Relaxed point defects in IrOs4 (I4/m)

Each is one defect in a periodic cell, named by the atoms that it adds and removes. Nearby atoms may have rearranged, and its site needn't be the most stable one. Unless it was free, the lattice is the bulk crystal's, which may come from another functional.

Cu in place of one Os atom (CuIr10Os39), relaxed in r2SCAN:
50
Lattice="6.0571 -6.0571 -3.8388 -9.0857 -3.0286 1.9194 -6.0571 0 -7.6777" pbc="T T T"
Os -5.442 -7.895 -9.589
Os -1.824 -6.629 -9.596
Os -4.251 -5.488 -9.595
Ir -3.027 -3.028 -9.59
Os -7.259 -8.518 -7.667
Os -9.696 -7.265 -7.654
Os -3.614 -7.255 -7.686
Ir -6.049 -6.058 -7.673
Ir 0.005 -6.063 -7.68
Os -8.511 -4.84 -7.663
Os -2.418 -4.847 -7.704
Os -4.858 -3.614 -7.68
Os -7.246 -2.437 -7.68
Os -7.888 -6.63 -5.779
Os -10.283 -5.482 -5.753
Os -4.247 -5.477 -5.765
Os -12.707 -4.214 -5.763
Os -6.646 -4.227 -5.765
Ir -9.099 -3.038 -5.773
Os -5.481 -1.823 -5.752
Os -5.451 -7.882 -5.741
Os -1.832 -6.639 -5.737
Os 1.815 -5.495 -5.737
Os -0.59 -4.229 -5.75
Ir -3.022 -3.047 -5.745
Os -3.637 -7.267 -3.865
Os -2.463 -4.837 -3.855
Os -3.622 -1.173 -3.858
Ir -6.055 -6.054 -3.839
Ir 0.006 -6.056 -3.845
Os -8.501 -4.861 -3.834
Os 3.631 -4.855 -3.84
Os -10.916 -3.602 -3.84
Os -4.854 -3.61 -3.843
Os 1.196 -3.606 -3.845
Os -7.259 -2.453 -3.841
Os -1.198 -2.46 -3.842
Cu -1.811 -6.655 -1.921
Os -4.216 -5.472 -1.921
Os -6.616 -4.229 -1.903
Os -0.571 -4.199 -1.917
Ir -9.085 -3.034 -1.914
Ir -3.021 -3.045 -1.918
Os -5.482 -1.82 -1.915
Os 0.567 -1.846 -1.92
Os -1.828 -0.568 -1.918
Os -4.857 -3.606 0.006
Os -7.252 -2.452 -0.014
Os -3.622 -1.192 -0.006
Ir -0.001 -0.013 -0.004

Cu in place of one Ir atom (CuIr9Os40), relaxed in r2SCAN:
50
Lattice="6.0571 -6.0571 -3.8388 -9.0857 -3.0286 1.9194 -6.0571 0 -7.6777" pbc="T T T"
Os -5.493 -7.893 -9.594
Os -1.83 -6.644 -9.593
Os -4.224 -5.48 -9.598
Os -7.257 -8.5 -7.673
Os -9.671 -7.258 -7.676
Os -3.59 -7.247 -7.697
Ir -6.055 -6.06 -7.676
Ir -0.001 -6.057 -7.686
Os -2.451 -4.861 -7.673
Os -8.496 -4.838 -7.677
Os -4.864 -3.586 -7.681
Os -7.272 -2.464 -7.677
Os -5.503 -7.886 -5.768
Os -7.886 -6.635 -5.759
Os -1.832 -6.63 -5.755
Os -10.3 -5.483 -5.776
Os 1.829 -5.475 -5.76
Os -12.674 -4.244 -5.757
Os -6.639 -4.223 -5.761
Os -0.573 -4.23 -5.761
Ir -9.084 -3.03 -5.754
Ir -3.028 -3.026 -5.757
Os -5.471 -1.832 -5.752
Os -4.224 -5.498 -5.74
Os -4.862 -3.587 -3.857
Os -3.615 -7.254 -3.845
Ir -6.058 -6.059 -3.84
Ir -0.002 -6.055 -3.843
Os -8.513 -4.856 -3.836
Os -2.446 -4.862 -3.836
Os 3.588 -4.842 -3.84
Os -10.915 -3.611 -3.837
Os 1.215 -3.602 -3.821
Os -7.253 -2.455 -3.842
Os -1.2 -2.45 -3.839
Os -3.582 -1.2 -3.829
Os -1.814 -6.622 -1.92
Os -4.222 -5.5 -1.916
Os -6.635 -4.225 -1.924
Os -0.59 -4.248 -1.92
Ir -9.084 -3.029 -1.911
Ir -3.031 -3.026 -1.921
Ir 3.029 -3.029 -1.919
Os -5.496 -1.839 -1.9
Os 0.585 -1.828 -1.921
Os -1.829 -0.585 -1.924
Os -4.862 -3.605 0.001
Os -7.255 -2.442 -0.004
Os -3.592 -1.192 -0.003
Cu 0 0 0
